Relaxed structures: Ibam Ba2ZnAs2(110) on F-43m CuI(110)

3 cells of Ba2ZnAs2(110) on 6 of CuI(110), with [1-11] along [1-10]; the film is strained by +3.3% and −0.7% in the plane and −0.9% along its normal. The learned potential PET-MAD placed the film on the substrate, for up to three pairs of terminations. DFT then relaxed up to 6 Å on each side of the interface, with the rest of the substrate held and the rest of the film rigid, and the same atoms of each slab alone.

The interface (48 As, 48 Ba, 54 Cu, 54 I and 24 Zn atoms), relaxed in r2SCAN+rVV10:
228
Lattice="8.4643 0 0 0 17.9554 0 0 0 56" pbc="T T F"
I 2.1 1.431 6.83
I 6.332 1.431 6.83
I 2.1 7.417 6.83
I 6.332 7.417 6.83
I 2.1 13.402 6.83
I 6.332 13.402 6.83
Cu 4.214 0.667 8.021
Cu 8.446 0.667 8.021
Cu 4.214 6.653 8.021
Cu 8.446 6.653 8.021
Cu 4.214 12.638 8.021
Cu 8.446 12.638 8.021
Cu 2.138 2.717 9.013
Cu 6.37 2.717 9.013
Cu 2.138 8.703 9.013
Cu 6.37 8.703 9.013
Cu 2.138 14.688 9.013
Cu 6.37 14.688 9.013
I 0.013 4.346 9.145
I 4.246 4.346 9.145
I 0.013 10.332 9.145
I 4.246 10.332 9.145
I 0.013 16.317 9.145
I 4.246 16.317 9.145
Cu 0.006 5.941 11.146
Cu 4.238 5.941 11.146
Cu 0.006 11.926 11.146
Cu 4.238 11.926 11.146
Cu 0.006 17.911 11.146
Cu 4.238 17.911 11.146
I 2.12 1.448 11.268
I 6.353 1.448 11.268
I 2.12 7.433 11.268
I 6.353 7.433 11.268
I 2.12 13.419 11.268
I 6.353 13.419 11.268
Cu 2.116 2.993 13.342
Cu 6.348 2.993 13.342
I 0 4.489 13.342
I 4.232 4.489 13.342
Cu 2.116 8.978 13.342
Cu 6.348 8.978 13.342
I 0 10.474 13.342
I 4.232 10.474 13.342
Cu 2.116 14.963 13.342
Cu 6.348 14.963 13.342
I 0 16.459 13.342
I 4.232 16.459 13.342
Cu 0 0 15.458
Cu 4.232 0 15.458
I 2.116 1.496 15.458
I 6.348 1.496 15.458
Cu 0 5.985 15.458
Cu 4.232 5.985 15.458
I 2.116 7.481 15.458
I 6.348 7.481 15.458
Cu 0 11.97 15.458
Cu 4.232 11.97 15.458
I 2.116 13.467 15.458
I 6.348 13.467 15.458
Cu 2.116 2.993 17.574
Cu 6.348 2.993 17.574
I 0 4.489 17.574
I 4.232 4.489 17.574
Cu 2.116 8.978 17.574
Cu 6.348 8.978 17.574
I 0 10.474 17.574
I 4.232 10.474 17.574
Cu 2.116 14.963 17.574
Cu 6.348 14.963 17.574
I 0 16.459 17.574
I 4.232 16.459 17.574
I 2.1 13.35 19.51
I 2.113 1.427 19.615
I 6.36 1.453 19.65
I 6.343 7.366 19.55
I 2.076 7.43 19.669
I 6.409 13.414 19.694
Cu 4.197 5.946 19.801
Cu 8.457 5.885 19.764
Cu 0.019 11.794 19.831
Cu 4.257 11.954 19.756
Cu 4.241 17.895 19.751
Cu 0.001 17.897 19.908
Cu 6.376 8.842 21.641
Cu 2.665 14.786 21.601
I 4.03 4.215 21.705
I 4.265 10.319 21.732
I 0.213 16.1 21.749
Cu 7.352 2.333 21.842
Cu 1.606 2.818 21.77
I 0.03 10.255 21.899
Cu 6.306 14.838 21.896
I 8.293 4.673 22.041
Cu 2.172 8.703 21.961
I 4.398 16.595 21.988
Cu 4.546 13.001 22.066
Cu 3.836 6.763 22.205
Cu 0.499 0.59 22.392
I 2.249 13.043 23.386
I 5.896 7.371 23.689
I 2.336 1.532 23.925
I 6.837 1.051 24.009
I 2.036 7.147 24.119
I 6.342 13.393 24.076
Cu 4.442 0.025 24.534
Cu 8.353 5.828 24.837
Cu 0.154 12.698 25.007
Ba 5.229 3.86 25.245
Ba 8.243 9.253 25.756
Ba 3.021 15.018 25.999
As 7.147 5.956 26.778
As 1.422 11.928 26.754
As 4.377 17.843 26.819
Ba 1.305 1.341 27.423
Ba 4.153 7.401 27.488
Ba 6.901 13.362 27.715
As 3.425 4.116 27.855
As 6.179 10.061 28.049
As 0.585 16.027 27.974
Zn 4.588 1.917 28.283
Zn 5.87 4.617 28.519
Zn 7.293 7.79 28.536
Zn 0.141 10.737 28.6
Zn 1.533 13.762 28.562
Zn 2.96 16.765 28.636
As 1.271 8.467 28.992
As 6.972 2.433 29.099
As 4.033 14.41 29.095
Ba 0.566 5.152 29.399
Ba 3.298 11.165 29.44
Ba 6.172 17.206 29.458
As 3.141 0.633 30.341
As 5.945 6.505 30.315
As 0.284 12.513 30.451
Ba 4.442 3.542 31.218
Ba 7.263 9.527 31.218
Ba 1.621 15.512 31.218
Ba 0.241 1.665 31.888
Ba 3.062 7.65 31.888
Ba 5.884 13.635 31.888
As 1.574 4.705 32.703
As 4.395 10.69 32.703
As 7.217 16.675 32.703
Ba 4.194 0.055 33.593
Ba 7.015 6.041 33.593
Ba 1.372 12.026 33.593
As 6.293 2.756 34.029
As 0.651 8.741 34.029
As 3.472 14.726 34.029
Zn 7.316 0.477 34.586
Zn 0.3 3.48 34.594
Zn 1.673 6.462 34.586
Zn 3.121 9.465 34.594
Zn 4.494 12.447 34.586
Zn 5.943 15.45 34.594
As 1.325 1.204 35.145
As 4.146 7.189 35.145
As 6.967 13.174 35.145
Ba 3.422 3.902 35.587
Ba 6.243 9.887 35.587
Ba 0.601 15.872 35.587
As 0.398 5.242 36.475
As 3.219 11.227 36.475
As 6.04 17.212 36.475
Ba 7.373 2.298 37.29
Ba 1.73 8.284 37.29
Ba 4.551 14.269 37.29
Ba 3.172 0.421 37.961
Ba 5.993 6.406 37.961
Ba 0.35 12.392 37.961
As 4.505 3.461 38.775
As 7.326 9.446 38.775
As 1.683 15.431 38.775
Ba 1.482 4.797 39.665
Ba 4.303 10.782 39.665
Ba 7.125 16.767 39.665
As 0.76 1.513 40.101
As 3.582 7.498 40.101
As 6.403 13.483 40.101
Zn 3.231 2.236 40.666
Zn 4.604 5.218 40.658
Zn 6.052 8.222 40.666
Zn 7.425 11.203 40.658
Zn 0.409 14.207 40.666
Zn 1.782 17.189 40.658
As 7.077 5.946 41.218
As 1.434 11.931 41.218
As 4.255 17.916 41.218
Ba 6.353 2.659 41.659
Ba 0.71 8.644 41.659
Ba 3.531 14.629 41.659
As 3.329 3.999 42.547
As 6.15 9.984 42.547
As 0.507 15.969 42.547
Ba 1.839 1.055 43.362
Ba 4.661 7.04 43.362
Ba 7.482 13.025 43.362
Ba 0.46 5.163 44.033
Ba 3.281 11.148 44.033
Ba 6.102 17.133 44.033
As 7.439 2.183 44.815
As 1.796 8.169 44.815
As 4.618 14.154 44.815
Ba 4.328 3.569 45.861
Ba 7.149 9.554 45.861
Ba 1.506 15.539 45.861
As 3.648 0.293 46.221
As 6.469 6.278 46.221
As 0.826 12.263 46.221
Zn 7.466 3.936 46.644
Zn 1.823 9.921 46.644
Zn 4.644 15.906 46.644
Zn 6.151 1.032 46.674
Zn 0.508 7.017 46.674
Zn 3.329 13.002 46.674
As 1.458 4.682 47.254
As 4.279 10.667 47.254
As 7.1 16.652 47.254
Ba 0.719 1.434 47.685
Ba 3.541 7.419 47.685
Ba 6.362 13.404 47.685
As 6.303 2.733 48.577
As 0.66 8.718 48.577
As 3.481 14.703 48.577
Ba 7.689 5.726 49.234
Ba 2.046 11.711 49.234
Ba 4.868 17.697 49.234

The strained slab of Ibam Ba2ZnAs2(110) alone (48 As, 48 Ba and 24 Zn atoms), relaxed in r2SCAN+rVV10:
120
Lattice="8.4643 0 0 0 17.9554 0 0 0 38.4" pbc="T T F"
Ba 5.709 2.912 7.595
Ba 0.067 8.897 7.595
Ba 2.888 14.883 7.595
As 7.092 5.915 8.246
As 1.447 11.9 8.245
As 4.269 17.885 8.245
Ba 1.393 1.228 9.161
Ba 4.215 7.214 9.161
Ba 7.036 13.198 9.16
As 3.465 3.963 9.574
As 6.286 9.948 9.573
As 0.643 15.934 9.574
Zn 4.419 1.642 10.147
Zn 7.241 7.628 10.147
Zn 1.597 13.613 10.147
Zn 5.915 4.699 10.169
Zn 0.271 10.684 10.169
Zn 3.093 16.669 10.169
As 6.94 2.361 10.601
As 1.297 8.346 10.601
As 4.118 14.331 10.601
Ba 0.583 5.089 10.928
Ba 3.404 11.075 10.929
Ba 6.226 17.06 10.929
As 3.137 0.466 12.017
As 5.959 6.452 12.017
As 0.316 12.437 12.017
Ba 4.466 3.485 12.794
Ba 7.288 9.47 12.794
Ba 1.645 15.455 12.794
Ba 0.265 1.607 13.464
Ba 3.087 7.593 13.464
Ba 5.908 13.578 13.464
As 1.598 4.647 14.279
As 4.42 10.633 14.279
As 7.241 16.618 14.279
Ba 4.218 -0.002 15.169
Ba 7.04 5.983 15.169
Ba 1.397 11.969 15.169
As 6.318 2.699 15.604
As 0.675 8.684 15.604
As 3.497 14.669 15.604
Zn 7.34 0.419 16.162
Zn 0.324 3.423 16.17
Zn 1.697 6.405 16.162
Zn 3.146 9.408 16.17
Zn 4.519 12.39 16.162
Zn 5.967 15.393 16.17
As 1.349 1.147 16.721
As 4.17 7.132 16.721
As 6.992 13.117 16.721
Ba 3.446 3.845 17.163
Ba 6.268 9.83 17.163
Ba 0.625 15.815 17.163
As 0.422 5.185 18.051
As 3.244 11.17 18.051
As 6.065 17.155 18.051
Ba 7.397 2.241 18.866
Ba 1.754 8.226 18.866
Ba 4.576 14.212 18.866
Ba 3.196 0.364 19.537
Ba 6.017 6.349 19.537
Ba 0.375 12.334 19.537
As 4.529 3.404 20.351
As 7.35 9.389 20.351
As 1.708 15.374 20.351
Ba 1.506 4.74 21.241
Ba 4.327 10.725 21.241
Ba 7.149 16.71 21.241
As 0.784 1.456 21.677
As 3.606 7.441 21.677
As 6.427 13.426 21.677
Zn 3.255 2.179 22.242
Zn 4.628 5.161 22.234
Zn 6.076 8.164 22.242
Zn 7.45 11.146 22.234
Zn 0.433 14.149 22.242
Zn 1.807 17.131 22.234
As 7.101 5.888 22.794
As 1.458 11.874 22.794
As 4.28 17.859 22.794
Ba 6.377 2.602 23.235
Ba 0.734 8.587 23.235
Ba 3.556 14.572 23.235
As 3.353 3.942 24.124
As 6.174 9.927 24.124
As 0.531 15.912 24.124
Ba 1.864 0.998 24.938
Ba 4.685 6.983 24.938
Ba 7.507 12.968 24.938
Ba 0.484 5.106 25.609
Ba 3.305 11.091 25.609
Ba 6.127 17.076 25.609
As 7.463 2.126 26.391
As 1.821 8.111 26.391
As 4.642 14.097 26.391
Ba 4.352 3.511 27.438
Ba 7.173 9.497 27.438
Ba 1.531 15.482 27.438
As 3.672 0.236 27.797
As 6.494 6.221 27.797
As 0.851 12.206 27.797
Zn 6.175 0.974 28.25
Zn 7.49 3.879 28.22
Zn 0.532 6.96 28.25
Zn 1.847 9.864 28.22
Zn 3.354 12.945 28.25
Zn 4.669 15.849 28.22
As 1.482 4.625 28.83
As 4.303 10.61 28.83
As 7.125 16.595 28.83
Ba 0.744 1.377 29.261
Ba 3.565 7.362 29.261
Ba 6.386 13.347 29.261
As 6.327 2.675 30.153
As 0.684 8.661 30.153
As 3.506 14.646 30.153
Ba 7.714 5.669 30.81
Ba 2.071 11.654 30.81
Ba 4.892 17.639 30.81
